Relaxed structures: CF on Cu2WS4

In the stack, the two sheets are strained by up to about 3% to share a cell.

The stack (C30Cu6F30S12W3), relaxed in r2SCAN+rVV10:
81
Lattice="7.6781 0 0 -3.839 11.2991 0 0 0 22.7783" pbc="T T F"
S -0.001 1.812 6.999
S 3.838 1.956 6.998
S 3.838 5.579 6.999
S 0.001 5.72 6.999
S 0.001 9.344 6.997
S 3.84 9.487 6.999
W 0 0 8.301
Cu 1.918 1.88 8.286
Cu 5.755 1.881 8.285
W 3.838 3.767 8.3
Cu -1.919 5.649 8.287
Cu 1.92 5.65 8.287
W 0.001 7.533 8.299
Cu -1.916 9.418 8.285
Cu 1.921 9.419 8.286
S 5.85 0 9.589
S 2.01 3.766 9.588
S 5.668 3.767 9.586
S -1.827 7.534 9.585
S 1.827 7.534 9.588
S -2.011 11.298 9.588
F 1.588 0.925 12.543
F 4.149 0.923 12.539
F 6.71 0.924 12.541
F 0.31 3.183 12.54
F 2.871 3.183 12.543
F 5.428 3.181 12.546
F -0.969 5.444 12.539
F 1.589 5.444 12.54
F 4.149 5.443 12.539
F -2.25 7.703 12.546
F 0.309 7.702 12.541
F 2.871 7.703 12.542
F -0.97 9.963 12.539
F 1.589 9.961 12.541
F 4.149 9.963 12.539
C 1.59 0.924 13.92
C 4.149 0.924 13.917
C 6.709 0.924 13.918
C 0.31 3.183 13.918
C 2.87 3.183 13.919
C 5.429 3.183 13.922
C -0.97 5.444 13.917
C 1.59 5.444 13.918
C 4.149 5.443 13.917
C -2.25 7.704 13.922
C 0.31 7.703 13.918
C 2.87 7.703 13.919
C -0.97 9.963 13.917
C 1.59 9.962 13.918
C 4.149 9.963 13.917
C 0.31 0.17 14.402
C 2.869 0.17 14.401
C 5.429 0.17 14.401
C 1.59 2.429 14.402
C 4.149 2.429 14.403
C 6.708 2.429 14.402
C 0.31 4.689 14.401
C 2.869 4.689 14.401
C 5.429 4.689 14.401
C -0.97 6.949 14.402
C 1.59 6.949 14.401
C 4.149 6.949 14.403
C -2.249 9.209 14.402
C 0.31 9.209 14.401
C 2.869 9.209 14.401
F 0.309 0.169 15.778
F 2.87 0.17 15.777
F 5.428 0.17 15.777
F 1.59 2.43 15.778
F 4.148 2.429 15.779
F 6.709 2.429 15.778
F 0.31 4.689 15.777
F 2.87 4.69 15.777
F 5.429 4.69 15.777
F -0.969 6.949 15.778
F 1.59 6.95 15.777
F 4.148 6.948 15.779
F -2.249 9.21 15.778
F 0.31 9.209 15.777
F 2.869 9.209 15.778
